Relaxed structures: amorphous SiO2/HfO2 with an oxide layer of 75% Sm and 25% Bi

Each slab has the added oxide between SiO2 below and HfO2 above. Learned potentials melted, quenched and relaxed it. DFT then relaxed only its middle, for up to 12 steps.

A slab (Bi2Hf24O108Si24Sm6), relaxed in r2SCAN:
164
Lattice="10.5 0 0 0 10.5 0 0 0 29" pbc="T T F"
O 8.869 8.301 5.175
O 10.175 5.834 5.296
O 0.759 0.532 5.433
O 6.502 7.397 5.422
O 6.655 10.052 5.425
O 0.396 3.266 5.478
O 6.299 2.237 5.561
O 8.28 4 5.576
O 0.887 8.255 5.737
Si 7.415 8.677 5.819
Si 10.03 7.358 5.863
Si 9.808 4.388 5.971
O 5.803 4.938 5.974
Si 6.811 3.659 6.168
Si 0.844 1.93 6.283
Si 6.358 0.833 6.406
Si 0.954 9.727 6.418
Si 6.037 6.415 6.617
O 2.39 1.992 6.846
O 4.859 0.7 7.122
O 2.43 9.941 7.086
O 7.738 0.859 7.305
O 4.779 7.23 7.259
O 9.678 7.114 7.426
O 10.159 9.803 7.44
O 10.222 1.77 7.483
O 7.6 8.695 7.462
Si 3.263 0.778 7.557
O 9.866 4.404 7.586
O 6.827 3.411 7.765
O 7.197 6.24 7.776
Si 9.21 0.554 7.952
Si 8.287 7.394 8.194
O 2.878 5.903 8.327
O 4.265 3.652 8.584
Si 3.914 7.117 8.602
O 1.58 3.748 8.707
Si 0.008 3.974 8.966
Si 5.857 3.562 9.067
Si 2.953 4.466 9.066
O 3.141 0.879 9.174
O 2.936 8.276 9.167
O 8.934 0.29 9.533
O 8.601 7.576 9.729
O 5.005 6.986 9.764
O 10.116 2.672 9.856
O 6.049 2.25 9.972
O 6.292 4.807 10.005
O 10.044 5.16 9.973
O 0.556 8.264 10.333
Si 2.143 8.286 10.591
O 2.996 4.596 10.681
Si 2.958 0.712 10.776
Si 5.904 6.158 10.817
Si 9.608 7.891 10.957
Si 8.65 0.212 11.136
O 2.516 9.724 11.246
O 1.767 1.746 11.282
Si 0.24 2.311 11.302
O 7.104 0.525 11.545
O 4.376 0.984 11.516
Si 5.894 1.645 11.468
Si 9.633 5.053 11.54
O 2.524 7.017 11.552
O 6.929 7.062 11.606
O 9.012 9.218 11.691
O 9.678 1.247 11.892
Si 3.245 5.599 11.929
O 4.849 5.812 12.035
O 9.86 6.621 11.975
O 0.249 3.812 12.092
O 8.284 4.483 12.127
O 5.924 2.648 12.715
O 2.889 4.841 13.32
Sm 6.15 7.549 13.647
O 3.89 8.023 14.025
Bi 7.493 4.49 14.211
Sm 4.478 3.081 14.375
Sm 0.929 4.029 14.38
O 8.086 6.569 14.384
O 5.462 5.591 14.648
O 0.619 1.837 14.706
O 3.55 1.076 14.887
O 1.158 6.241 14.941
Hf 3.947 9.563 15.209
O 5.93 9.313 15.342
Sm 3.397 6.276 15.455
O 9.518 4.548 15.573
Bi 9.77 6.704 15.71
O 6.024 3.305 15.923
O 2.677 3.57 15.928
O 2.02 9.717 15.908
Hf 1.792 1.263 16.017
O 3.856 8.12 16.83
O 1.036 2.48 17.607
Sm 6.171 9.261 17.592
O 3.974 0.066 17.656
Hf 5.975 4.055 17.715
O 4.152 5.34 17.658
O 7.628 5.318 17.687
O 8.039 7.914 17.713
O 8.1 0.025 17.799
O 0.67 7.898 17.791
O 0.69 10.483 17.821
Sm 9.447 3.856 17.895
O 0.927 5.165 17.858
Hf 2.38 9.114 17.938
Hf 2.561 3.842 18.133
O 4.458 2.815 18.328
Hf 9.563 9.102 18.305
O 7.302 2.751 18.411
O 5.893 7.642 19.217
Hf 7.746 6.54 19.294
O 2.645 7.609 19.336
Hf 4.116 1.142 19.359
Hf 7.899 1.185 19.395
Hf 0.782 1.281 19.391
Hf 4.308 6.43 19.409
Hf 0.777 6.482 19.367
O 9.608 2.326 19.52
O 5.996 0.235 19.69
O 2.448 2.401 19.659
O 9.53 7.668 19.73
O 2.56 5.099 19.849
O 5.974 5.108 19.798
O 9.491 5.186 19.762
O 2.484 10.311 19.779
O 9.569 10.338 19.908
O 0.759 1.027 21.488
O 4.263 1.022 21.487
O 7.767 1.026 21.491
O 0.763 6.277 21.5
O 4.265 6.272 21.497
O 7.77 6.275 21.495
O 0.766 3.75 21.696
O 4.262 3.746 21.685
O 7.768 3.749 21.691
O 0.767 8.997 21.688
O 4.268 8.995 21.682
O 7.771 8.998 21.685
Hf 2.515 4.864 21.983
Hf 6.015 4.863 21.977
Hf 9.517 4.866 21.984
Hf 2.517 10.112 21.967
Hf 6.019 10.113 21.971
Hf 9.518 10.117 21.974
Hf 0.764 2.275 23.078
Hf 4.263 2.275 23.073
Hf 7.765 2.277 23.078
Hf 0.767 7.531 23.083
Hf 4.269 7.529 23.077
Hf 7.77 7.529 23.078
O 2.513 0.981 23.439
O 6.014 0.982 23.444
O 9.515 0.984 23.448
O 6.02 6.233 23.448
O 2.517 3.423 23.51
O 6.012 3.423 23.5
O 9.514 3.426 23.51
O 2.517 6.236 23.454
O 9.517 6.236 23.458
O 2.52 8.678 23.501
O 6.018 8.675 23.499
O 9.518 8.68 23.505

A slab (Bi2Hf24O108Si24Sm6), relaxed in r2SCAN:
164
Lattice="10.5 0 0 0 10.5 0 0 0 29" pbc="T T F"
O 4.819 0.511 5.156
O 2.461 5.691 5.319
O 5.513 8.206 5.308
O 1.726 8.403 5.423
O 7.354 10.024 5.424
O 10.147 10.12 5.396
O 2.208 0.648 5.484
O 3.628 3.132 5.51
O 5.112 5.533 5.497
O 7.657 6.452 5.461
O 10.402 6.494 5.69
Si 3.611 1.467 5.832
Si 5.764 9.775 5.751
Si 3.704 4.766 5.922
Si 6.106 6.777 5.9
Si 1.202 9.896 5.902
Si 1.471 6.856 5.957
Si 8.765 9.824 6.24
Si 8.962 6.721 6.432
O 8.879 8.307 6.837
O 8.666 0.412 7.43
O 3.866 1.414 7.433
O 5.441 9.821 7.358
O 3.632 4.993 7.543
O 6.324 6.992 7.505
O 1.096 9.805 7.507
O 8.414 3.063 7.578
O 1.766 6.825 7.566
O 8.94 5.704 7.711
Si 5.03 0.634 8.25
Si 7.987 1.631 8.227
O 6.371 1.542 8.3
Si 3.048 6.274 8.388
Si 8.961 4.293 8.508
O 4.09 7.516 8.586
O 0.04 3.918 8.869
Si 5.677 7.29 8.943
Si 0.96 10.293 9.047
O 0.875 1.409 9.285
O 4.535 0.421 9.742
O 8.818 1.79 9.67
O 2.61 5.609 9.749
O 6.199 8.627 9.678
O 7.999 4.378 9.787
O 10.233 9.565 9.795
O 2.262 9.726 9.807
Si 10.368 2.547 9.892
O 6.01 6.055 9.962
Si 3.43 10.301 10.725
Si 6.975 5.056 10.83
Si 6.783 9.094 11.114
O 8.316 8.561 11.162
Si 2.829 5.489 11.306
Si 9.764 9.365 11.335
O 6.058 3.811 11.443
O 6.689 0.124 11.464
O 10.327 2.924 11.459
O 4.016 9.111 11.613
O 2.882 0.882 11.783
O 3.433 4.054 11.761
O 3.94 6.577 11.79
O 1.38 5.639 11.967
Sm 8.026 1.745 12.144
O 7.81 5.579 12.071
O 9.541 0.197 12.171
O 10.457 8.233 12.241
O 6.199 8.067 12.316
Si 4.842 3.816 12.55
Si 4.584 7.894 12.486
O 4.723 2.266 13.065
Sm 8.589 7.273 13.188
Si 3.354 1.332 13.259
Sm 0.823 4.051 13.46
Bi 1.692 7.307 13.54
O 5.121 4.695 13.841
O 2.095 2.173 13.857
O 4.138 7.865 14.006
O 3.913 0.306 14.337
O 7.665 1.614 14.359
O 10.352 6.382 14.385
O 2.456 5.432 14.474
O 8.67 8.373 15.199
Sm 5.604 2.187 15.421
Hf 4.131 5.294 15.65
O 1.699 8.108 15.601
Si 2.013 2.248 15.693
O 3.434 3.078 15.732
O 0.713 3.276 15.671
Bi 3.782 9.084 15.835
O 1.494 0.708 15.902
Sm 8.305 10.472 15.855
Hf 10.335 7.669 16.191
O 6.1 0.178 16.328
O 5.11 7.072 16.309
O 5.743 4.287 16.397
O 10.158 9.443 17.238
O 3.021 5.427 17.453
O 10.24 6.218 17.489
Sm 1.024 4.362 17.645
O 2.057 2.209 17.751
O 2.499 9.43 17.782
Hf 1.113 0.311 17.882
O 5.023 2.173 17.895
O 7.559 2.206 17.869
O 7.626 5.769 17.853
Hf 6.393 7.427 17.887
O 7.615 9.269 17.852
Hf 6.175 4.073 18.34
Hf 6.117 0.442 18.379
O 5.134 8.982 18.442
O 5.333 6.075 18.872
O 9.944 0.707 19.093
O 9.873 4.007 19.141
Hf 3.485 2.272 19.34
Hf 8.969 5.95 19.35
Hf 3.488 5.654 19.438
Hf 8.917 9.263 19.417
Hf 8.776 2.35 19.459
Hf 3.472 9.331 19.497
O 9.999 7.66 19.604
O 4.625 0.575 19.744
O 4.664 3.89 19.671
O 2.11 0.494 19.82
O 2.168 4.059 19.805
O 7.474 7.572 19.831
O 7.483 0.505 19.926
O 7.465 3.998 19.934
O 2.646 7.481 19.871
O 3.385 2.272 21.535
O 3.381 5.771 21.535
O 3.387 9.285 21.536
O 8.638 2.273 21.553
O 8.633 5.776 21.552
O 8.642 9.282 21.553
O 0.856 2.272 21.739
O 6.112 2.275 21.745
O 0.853 5.771 21.736
O 6.107 5.776 21.739
O 0.859 9.274 21.741
O 6.113 9.277 21.744
Hf 1.973 0.524 22.021
Hf 7.227 0.526 22.038
Hf 1.969 4.022 22.019
Hf 7.223 4.025 22.035
Hf 1.968 7.523 22.017
Hf 7.222 7.525 22.036
Hf 4.632 2.274 23.126
Hf 9.89 2.27 23.136
Hf 4.631 5.774 23.123
Hf 9.887 5.771 23.135
Hf 4.635 9.277 23.124
Hf 9.892 9.273 23.136
O 3.342 0.529 23.497
O 8.596 0.525 23.515
O 3.338 4.026 23.492
O 8.592 4.024 23.509
O 3.339 7.526 23.487
O 8.593 7.525 23.509
O 0.539 0.521 23.556
O 5.782 0.524 23.558
O 0.535 4.021 23.554
O 5.778 4.027 23.553
O 0.535 7.519 23.551
O 5.777 7.525 23.555

A slab (Bi2Hf24O108Si24Sm6), relaxed in r2SCAN:
164
Lattice="10.5 0 0 0 10.5 0 0 0 29" pbc="T T F"
O 3.032 5.545 5.148
O 3.666 2.724 5.225
O 1.016 7.548 5.183
O 8.821 7.913 5.449
O 10.329 9.98 5.373
O 4.324 0.111 5.609
O 6.169 8.656 5.573
O 1.853 0.997 5.756
O 6.963 6.157 5.813
Si 2.386 6.914 5.83
O 3.54 8.05 5.811
O 9.912 2.078 5.869
Si 3.625 4.202 5.914
Si 10.304 8.427 5.851
Si 3.38 1.358 6.076
Si 7.364 7.682 6.117
Si 0.332 0.782 6.192
Si 4.714 9.126 6.154
O 7.902 3.769 6.301
O 5.187 4.408 6.282
O 10.488 4.592 6.593
Si 9.413 3.357 6.737
Si 6.7 4.818 6.659
O 2.556 3.998 7.138
O 1.871 6.428 7.314
Si 1.29 4.928 7.55
O 10.494 8.426 7.482
O 3.558 1.579 7.683
O 7.48 7.823 7.716
O 0.295 0.471 7.795
O 4.841 9.188 7.755
O 9.469 2.91 8.297
O 6.757 5.049 8.27
Si 10.331 9.633 8.571
O 4.723 3.605 8.898
O 8.797 9.748 8.995
Si 3.997 2.123 9.116
O 0.855 4.603 9.06
Si 7.753 8.526 9.128
Si 4.963 9.64 9.308
Si 5.779 4.684 9.512
Si 10.079 3.72 9.577
O 4.729 0.73 9.677
O 6.478 9.292 9.719
O 5.108 6.103 9.918
O 0.737 9.394 9.884
O 8.321 7.343 10.039
O 2.763 2.438 10.091
O 4.046 8.587 10.189
O 9.088 4.774 10.321
O 0.113 2.52 10.527
O 6.487 3.975 10.812
Si 9.181 6.315 10.922
Si 4.717 7.29 10.964
O 0.194 6.679 11.143
Si 1.584 2.24 11.171
Si 0.814 9.715 11.464
O 1.675 0.65 11.623
O 5.877 7.834 11.886
O 3.687 6.506 12.016
O 9.871 9.953 12.161
O 1.706 3.234 12.408
Si 6.595 3.812 12.426
O 8.409 6.461 12.398
O 1.728 8.723 12.367
O 6.202 2.319 12.925
Sm 1.47 6.423 12.904
O 8.077 4.02 13.094
O 5.642 4.941 13.058
Si 4.378 5.864 13.441
Sm 3.089 10.126 13.552
Bi 9.631 0.838 13.727
Si 8.609 5.45 13.684
Sm 6.882 8.233 13.755
O 3.823 1.847 13.877
O 3.181 4.958 13.988
O 5.547 10.489 14.141
Si 5.414 1.62 14.171
O 10.14 5.495 14.166
O 4.721 7.131 14.367
O 1.205 0.806 14.453
Bi 2.067 3.004 14.542
O 8.395 9.969 14.678
O 7.598 6.093 14.774
O 1.686 6.834 15.121
O 6.013 2.136 15.64
O 3.01 9.454 15.599
O 6.551 8.265 16.022
Hf 0.404 5.834 16.271
O 10.337 3.909 16.355
Sm 6.838 10.409 16.417
O 3.167 2.248 16.463
Sm 3.458 7.379 16.505
Hf 7.139 6.575 16.755
Hf 2.885 0.346 16.985
O 9.221 6.747 16.956
O 5.244 5.997 17.126
O 8.273 1.851 17.429
Hf 6.53 2.978 17.51
O 1.837 4.926 17.64
O 4.634 10.034 17.586
O 7.863 4.487 17.744
O 1.376 7.248 17.651
O 1.223 10.222 17.863
O 8.241 9.739 17.965
Hf 9.739 3.106 18.077
Sm 10.132 8.562 18.137
O 1.1 2.37 18.319
Hf 2.902 3.308 18.261
O 4.877 3.825 18.258
O 6.274 1.465 18.84
O 6.927 6.851 18.84
O 3.228 1.417 19.023
O 3.517 6.874 19.136
Hf 5.156 5.682 19.22
Hf 1.675 6.101 19.401
Hf 8.111 0.472 19.477
Hf 4.724 0.048 19.569
Hf 1.09 0.723 19.615
O 9.723 1.678 19.642
Hf 8.449 5.726 19.612
O 9.908 4.32 19.725
O 10.158 6.873 19.656
O 2.902 4.437 19.98
O 10.085 9.777 20.029
O 6.672 4.567 20.082
O 2.988 9.687 20.07
O 6.525 9.72 20.075
O 4.806 0.414 21.647
O 4.804 5.659 21.648
O 1.299 0.412 21.652
O 8.309 0.408 21.656
O 1.295 5.66 21.652
O 8.3 5.658 21.652
O 1.299 3.135 21.841
O 4.802 3.138 21.841
O 8.3 3.131 21.841
O 1.303 8.387 21.844
O 4.807 8.389 21.832
O 8.309 8.384 21.843
Hf 3.05 4.255 22.134
Hf 6.553 4.255 22.135
Hf 10.048 4.254 22.134
Hf 3.056 9.507 22.13
Hf 6.56 9.507 22.13
Hf 10.056 9.507 22.141
Hf 1.301 1.671 23.233
Hf 4.803 1.672 23.23
Hf 8.302 1.67 23.237
Hf 1.3 6.921 23.233
Hf 4.803 6.924 23.225
Hf 8.302 6.919 23.234
O 3.058 0.383 23.598
O 6.554 0.383 23.6
O 10.056 0.382 23.613
O 3.051 5.635 23.598
O 6.553 5.633 23.604
O 10.05 5.63 23.604
O 3.051 2.823 23.661
O 6.551 2.824 23.665
O 10.05 2.822 23.662
O 3.056 8.074 23.655
O 6.551 8.074 23.656
O 10.053 8.072 23.669

A slab (Bi2Hf24O108Si24Sm6), relaxed in r2SCAN:
164
Lattice="10.5 0 0 0 10.5 0 0 0 30" pbc="T T F"
O 9.397 2.346 5.497
O 0.727 4.237 5.531
O 8.346 4.826 5.504
Si 9.644 3.925 5.899
O 1.41 1.772 5.967
O 10.32 10.194 5.988
O 6.551 6.678 6.111
O 3.377 3.662 6.175
Si 10.37 1.303 6.283
Si 1.814 3.294 6.377
O 2.364 9.515 6.492
Si 7.235 5.285 6.621
O 4.699 8.564 6.716
O 6.019 4.172 6.766
Si 0.819 9.331 6.943
O 4.219 6.012 7.036
Si 5.361 7.169 7.103
Si 4.443 4.417 7.158
O 0.429 7.787 7.271
O 9.6 4.135 7.486
Si 3.451 9.07 7.62
O 9.992 1.498 7.865
O 1.483 3.366 7.975
O 7.773 5.666 8.13
O 0.869 9.965 8.443
O 2.749 7.837 8.458
Si 0.24 4.218 8.605
Si 1.226 7.245 8.62
O 5.928 7.349 8.631
O 4.053 10.207 8.623
O 4.112 3.984 8.683
O 0.948 5.666 8.716
Si 10.428 0.563 9.118
Si 7.144 6.541 9.317
O 9.186 9.963 9.281
O 9.959 3.709 9.904
O 8.323 7.461 9.883
O 0.369 7.897 9.945
O 6.581 10.13 9.933
Si 4.924 10.058 9.998
Si 9.405 8.6 10.158
Si 3.785 3.992 10.275
O 0.807 1.092 10.379
O 6.614 5.645 10.511
O 2.457 3.075 10.574
O 8.618 1.426 10.654
O 4.41 8.725 10.768
O 3.321 5.421 10.921
O 4.56 0.813 10.98
O 5.182 3.568 11.03
Si 7.724 0.067 11.052
Si 9.174 2.906 11.089
Si 1.395 2.206 11.444
O 8.799 9.342 11.542
O 7.887 3.682 11.608
Si 6.434 4.459 11.613
O 10.466 2.75 12.096
O 6.822 0.542 12.347
Si 4.779 8.33 12.321
O 6.33 8.122 12.431
Si 5.199 0.684 12.475
Si 3.098 5.686 12.529
O 2.244 1.838 12.785
O 3.859 7.088 12.799
O 6.29 5.133 13.032
O 1.561 5.901 12.99
O 4.495 9.817 13.126
O 3.486 4.261 13.265
O 4.793 1.924 13.406
Sm 7.737 6.778 13.363
Si 3.361 2.698 13.686
O 9.615 5.37 13.876
Si 0.644 5.915 14.338
O 0.44 7.417 14.902
Bi 10.387 0.33 15.094
O 3.07 2.415 15.219
O 7.496 3.431 15.261
O 7.654 7.475 15.379
Sm 3.534 10.067 15.437
Hf 9.306 4.11 15.478
O 0.938 4.801 15.5
O 4.106 8.07 15.472
O 10.185 2.314 15.746
O 9.028 9.935 16.287
O 1.509 0.222 16.476
Bi 5.884 3.256 16.521
Sm 5.812 7.58 16.6
Sm 9.611 7.673 16.622
O 5.108 0.067 16.725
O 5.229 5.271 16.823
O 8.821 5.399 16.846
Sm 1.668 2.656 16.958
O 6.851 3.906 18.422
O 6.621 9.059 18.363
O 10.485 9.083 18.418
Sm 8.548 0.008 18.524
O 0.064 1.341 18.529
O 3.118 1.364 18.49
O 0.044 3.961 18.466
O 3.098 3.983 18.452
O 3.285 9.275 18.517
O 6.66 1.328 18.557
O 10.332 6.513 18.647
O 3.276 6.501 18.718
O 6.793 6.458 18.68
Hf 5.048 10.464 18.719
Hf 8.553 5.217 18.884
Hf 4.959 5.256 18.898
Hf 1.562 10.378 18.865
Hf 1.557 5.253 19.114
Hf 3.288 2.577 20.137
Hf 6.821 2.562 20.112
Hf 10.332 2.579 20.128
Hf 6.798 7.902 20.142
O 5.028 3.744 20.222
O 8.594 3.748 20.239
Hf 10.291 7.917 20.168
Hf 3.337 7.952 20.161
O 8.545 8.97 20.211
O 5.069 9.036 20.336
O 1.556 9.028 20.413
O 4.982 1.241 20.524
O 8.579 1.29 20.535
O 1.57 3.783 20.5
O 1.577 1.202 20.581
O 5.052 6.498 20.586
O 8.58 6.46 20.572
O 1.523 6.518 20.651
O 3.303 2.384 22.251
O 6.803 2.385 22.252
O 10.297 2.388 22.253
O 3.302 7.635 22.263
O 6.803 7.637 22.265
O 10.295 7.639 22.265
O 3.304 10.357 22.449
O 3.305 5.11 22.455
O 6.806 5.111 22.456
O 10.305 5.112 22.459
O 6.805 10.357 22.452
O 10.304 10.359 22.452
Hf 1.554 0.973 22.734
Hf 5.056 0.972 22.734
Hf 8.554 0.975 22.737
Hf 1.554 6.225 22.748
Hf 5.056 6.224 22.748
Hf 8.554 6.228 22.752
Hf 3.305 3.635 23.837
Hf 6.806 3.635 23.84
Hf 10.305 3.636 23.84
Hf 3.304 8.891 23.843
Hf 6.804 8.89 23.846
Hf 10.303 8.892 23.847
O 1.553 2.342 24.205
O 5.054 2.341 24.206
O 8.553 2.342 24.212
O 1.551 7.596 24.218
O 5.053 7.595 24.22
O 8.552 7.596 24.227
O 1.558 4.783 24.271
O 5.055 4.782 24.27
O 8.556 4.784 24.272
O 1.555 10.038 24.265
O 5.053 10.037 24.266
O 8.555 10.039 24.268

A slab (Bi2Hf24O108Si24Sm6), relaxed in r2SCAN:
164
Lattice="10.5 0 0 0 10.5 0 0 0 30" pbc="T T F"
O 6.332 1.3 5.438
O 9.19 0.723 5.458
O 3.861 0.31 5.601
O 1.359 10.039 5.684
O 3.289 8.157 5.865
O 3.444 5.372 6.017
Si 7.74 1.018 6.212
Si 2.856 9.693 6.247
Si 10.483 0.13 6.33
Si 4.929 1.329 6.292
O 4.402 2.863 6.372
Si 3.821 6.833 6.644
O 5.456 6.79 6.661
O 7.414 4.981 6.931
O 1.947 3.514 7.017
Si 3.469 4.04 6.967
O 8.003 7.577 7.027
O 7.447 10.14 6.994
O 0.426 1.409 7.2
O 7.867 2.301 7.199
O 9.841 3.925 7.165
O 9.927 9.384 7.203
Si 6.879 6.454 7.356
Si 0.567 2.962 7.591
Si 8.284 3.799 7.626
Si 8.409 9.022 7.632
O 5.157 0.792 7.825
O 3.045 9.826 7.877
O 3.082 6.84 8.122
O 3.98 4.497 8.472
O 5.314 8.679 8.645
Si 4.472 10.071 8.651
O 6.716 6.516 8.975
O 0.556 2.949 9.209
O 8.104 3.951 9.218
O 8.279 9.181 9.224
Si 3.532 5.827 9.3
Si 5.849 7.618 9.77
O 9.868 0.652 9.921
O 4.62 6.607 10.209
O 4.081 10.406 10.205
Si 10.398 2.101 10.41
O 2.492 5.354 10.438
Si 8.886 9.971 10.497
Si 7.856 3.692 10.793
O 6.678 2.596 11.123
O 6.482 8.105 11.127
O 9.247 2.915 11.248
O 7.775 0.25 11.343
O 9.588 8.947 11.508
O 0.987 1.873 11.555
O 7.534 5.001 11.611
Si 4.077 10.268 11.841
O 3.221 3.251 11.901
Si 2.921 4.842 11.916
Si 6.805 1.286 12.065
O 5.412 0.553 12.32
Si 2.241 2.115 12.51
Sm 6.225 6.415 12.523
O 3.928 8.814 12.47
O 2.957 0.699 12.625
O 4.064 5.653 12.704
O 1.579 5.162 12.801
Si 9.969 8.928 13.099
O 0.654 7.906 13.286
O 7.319 1.601 13.601
O 10.328 10.435 13.59
Sm 2.683 7.421 13.691
O 1.592 2.767 13.901
Bi 9.522 1.814 13.983
O 8.657 8.471 14.027
Si 1.054 4.36 14.124
O 9.967 4.37 14.227
O 7.015 5.839 14.635
Bi 5.516 0.752 15.127
O 4.675 2.584 15.283
O 1.823 5 15.394
O 4.804 7.092 15.422
Si 8.71 8.228 15.647
Si 6.302 6.653 15.828
O 2.265 7.974 15.784
Sm 8.595 4.682 15.977
O 9.438 6.812 16.002
O 7.135 8.032 16.141
O 9.549 2.548 16.171
Sm 3.66 4.058 16.444
O 9.422 9.445 16.435
O 6.71 0.998 16.747
Hf 3.815 8.015 17.043
O 3.996 10.089 17.006
O 6.306 5.583 17.086
Sm 0.927 6.785 17.15
O 1.011 0.905 17.396
O 3.296 6.029 17.64
Hf 0.132 2.674 17.788
O 10.129 4.774 17.77
O 2.038 3.511 18.076
Hf 9.786 10.046 18.325
Hf 2.5 0.008 18.406
O 2.312 8.431 18.386
Sm 5.994 10.476 18.519
O 5.127 8.306 18.638
O 10.088 8.011 18.717
O 4.678 3.706 18.753
O 7.892 3.939 18.887
O 9.416 1.645 19.065
Hf 6.216 5.075 19.129
O 8.005 9.627 19.053
Hf 2.838 4.918 19.374
O 3.872 0.945 19.533
O 1.228 6.075 19.586
O 7.644 6.448 19.608
O 0.936 10.104 19.565
Hf 9.53 5.443 19.669
O 4.556 6.013 20.09
O 6.458 1.464 20.201
Hf 8.102 2.59 20.401
Hf 0.913 8.157 20.404
Hf 4.675 2.51 20.521
Hf 4.599 7.934 20.539
Hf 8.217 8.196 20.524
O 6.325 3.909 20.93
O 9.651 3.926 20.899
O 3.055 3.739 20.953
O 9.792 6.841 20.995
O 2.868 8.785 20.962
O 6.308 8.898 21.007
O 9.79 9.306 21.082
O 1.099 2.621 22.644
O 4.596 2.622 22.645
O 8.098 2.621 22.645
O 1.1 7.872 22.648
O 4.597 7.871 22.649
O 8.095 7.873 22.649
O 1.097 5.143 22.837
O 4.597 5.144 22.841
O 8.098 5.144 22.839
O 1.097 10.393 22.839
O 4.6 10.396 22.838
O 8.096 10.393 22.842
Hf 2.846 4.025 23.129
Hf 6.347 4.026 23.13
Hf 9.847 4.025 23.129
Hf 2.848 9.276 23.132
Hf 6.346 9.274 23.135
Hf 9.847 9.275 23.133
Hf 1.098 1.36 24.225
Hf 4.599 1.36 24.227
Hf 8.098 1.359 24.228
Hf 1.098 6.609 24.227
Hf 4.596 6.609 24.23
Hf 8.097 6.609 24.228
O 2.846 2.649 24.602
O 6.348 2.644 24.597
O 9.847 2.645 24.598
O 2.847 7.9 24.605
O 6.344 7.895 24.604
O 9.847 7.896 24.602
O 2.849 0.21 24.655
O 6.346 0.203 24.663
O 9.848 0.206 24.66
O 2.844 5.458 24.656
O 6.348 5.454 24.659
O 9.848 5.456 24.657

A slab (Bi2Hf24O108Si24Sm6), relaxed in r2SCAN:
164
Lattice="10.5 0 0 0 10.5 0 0 0 30" pbc="T T F"
O 3.067 4.83 5.449
O 4.667 7.1 5.517
O 5.625 4.54 5.568
O 2.52 8.545 5.644
O 5.421 1.825 5.829
O 1.335 2.779 5.858
O 0.708 10.421 5.901
Si 4.436 5.567 5.963
O 0.04 7.7 5.978
O 4.965 9.688 5.961
O 9.241 5.176 6.089
O 3.071 0.876 6.35
O 7.597 3.036 6.327
Si 4.02 8.399 6.253
Si 5.995 3.208 6.433
Si 1.106 8.886 6.361
Si 1.522 1.25 6.464
Si 2.011 4.146 6.49
Si 4.64 0.647 6.595
Si 10.241 6.297 6.756
O 1.077 5.396 6.944
Si 8.636 4.002 7.058
O 4.352 5.691 7.583
O 9.753 3.099 7.799
O 2.792 3.655 7.844
O 3.855 8.33 7.883
O 1.115 1.322 8.009
O 5.402 3.393 7.958
O 1.316 8.785 7.988
O 5.012 0.699 8.179
O 7.817 4.798 8.214
O 9.558 6.74 8.176
Si 4.153 4.334 8.442
Si 10.461 2.067 8.817
Si 2.661 8.774 8.905
Si 8.626 5.834 9.144
O 3.05 10.226 9.543
Si 4.586 0.221 9.644
O 7.528 6.758 9.874
O 3.953 4.439 9.999
O 2.5 7.74 10.095
O 5.746 9.678 10.165
O 10.178 1.8 10.28
O 9.485 5.052 10.313
O 7.744 0.968 10.593
O 5.022 1.341 10.769
Si 6.333 0.381 11.144
O 5.378 6.073 11.319
Si 6.857 6.641 11.361
Si 8.955 1.624 11.47
Si 4.153 5.021 11.538
Si 2.373 7.487 11.73
O 8.512 3.122 11.789
Si 9.024 4.66 11.873
O 2.88 5.952 11.927
O 6.893 8.095 12.017
O 7.795 5.639 12.227
O 0.873 7.728 12.189
O 9.654 0.692 12.495
O 3.38 8.559 12.465
O 4.417 3.842 12.56
O 6.542 0.04 12.69
O 10.112 4.747 13.044
Si 6.762 9.042 13.331
Sm 10.149 9.207 13.277
O 3.789 0.311 13.913
Si 3.836 9.197 13.905
O 8.121 8.865 14.125
O 5.435 8.72 14.196
Bi 4.32 2.503 14.289
Si 10.056 4.254 14.639
O 9.706 2.657 14.757
O 6.221 2.764 14.842
O 3.16 8.456 15.162
O 0.482 9.724 15.151
O 1.001 4.509 15.289
O 8.786 4.914 15.441
Sm 0.593 1.305 15.948
Bi 7.908 7.085 16.049
Sm 7.909 2.927 16.323
Sm 1.317 8.248 16.678
O 7.036 9.185 16.705
O 8.95 0.754 16.778
O 2.545 2.105 16.914
Sm 4.691 8.736 16.919
O 6.422 1.176 17.236
O 6.134 6.742 17.219
O 9.697 7.182 17.193
Si 7.588 0.046 17.285
Sm 1.792 4.232 17.317
O 2.637 6.515 17.351
O 2.703 9.853 17.486
O 10.346 2.78 17.642
Hf 2.837 1.06 18.66
O 7.941 0.04 18.936
O 0.793 0.352 18.9
O 7.813 2.667 18.856
O 4.713 10.459 18.909
O 7.972 5.386 18.974
O 4.446 7.862 19.01
O 0.984 7.984 19.002
Hf 9.637 1.549 19.094
O 4.437 5.33 19.08
O 0.865 5.419 19.063
O 7.912 7.882 19.093
O 4.389 2.484 19.192
Hf 6.228 6.668 19.267
Hf 9.662 6.809 19.259
Hf 6.12 1.477 19.369
Hf 2.733 6.699 19.36
O 1.928 2.863 19.59
Hf 4.518 4.043 20.534
Hf 7.953 4.072 20.484
Hf 0.951 9.44 20.484
O 9.714 2.929 20.559
Hf 0.865 4.131 20.601
Hf 7.95 9.248 20.594
Hf 4.443 9.276 20.564
O 2.731 0.222 20.818
O 6.249 2.933 20.821
O 2.691 8.172 20.817
O 6.168 8.153 20.808
O 9.74 8.21 20.77
O 9.656 0.235 20.942
O 6.239 0.209 21
O 2.698 5.263 20.996
O 6.193 5.402 20.966
O 9.638 5.464 20.995
O 0.947 4.298 22.656
O 4.444 4.296 22.657
O 7.944 4.297 22.655
O 0.946 9.548 22.654
O 4.444 9.546 22.655
O 7.946 9.547 22.652
O 0.947 1.575 22.849
O 4.446 1.574 22.849
O 7.945 1.574 22.848
O 0.947 6.824 22.849
O 7.947 6.823 22.848
O 4.446 6.823 22.852
Hf 2.696 0.461 23.139
Hf 6.195 0.461 23.138
Hf 9.696 0.461 23.137
Hf 2.695 5.71 23.141
Hf 6.196 5.71 23.14
Hf 9.697 5.71 23.14
Hf 0.947 3.046 24.238
Hf 4.446 3.046 24.24
Hf 7.946 3.046 24.239
Hf 0.946 8.297 24.239
Hf 4.447 8.296 24.239
Hf 7.947 8.296 24.236
O 2.693 4.341 24.615
O 6.196 4.342 24.615
O 9.696 4.339 24.612
O 2.694 9.591 24.613
O 6.197 9.592 24.612
O 9.694 9.59 24.61
O 2.697 1.899 24.663
O 6.196 1.9 24.663
O 9.695 1.899 24.662
O 2.696 7.15 24.665
O 9.696 7.149 24.664
O 6.197 7.151 24.662
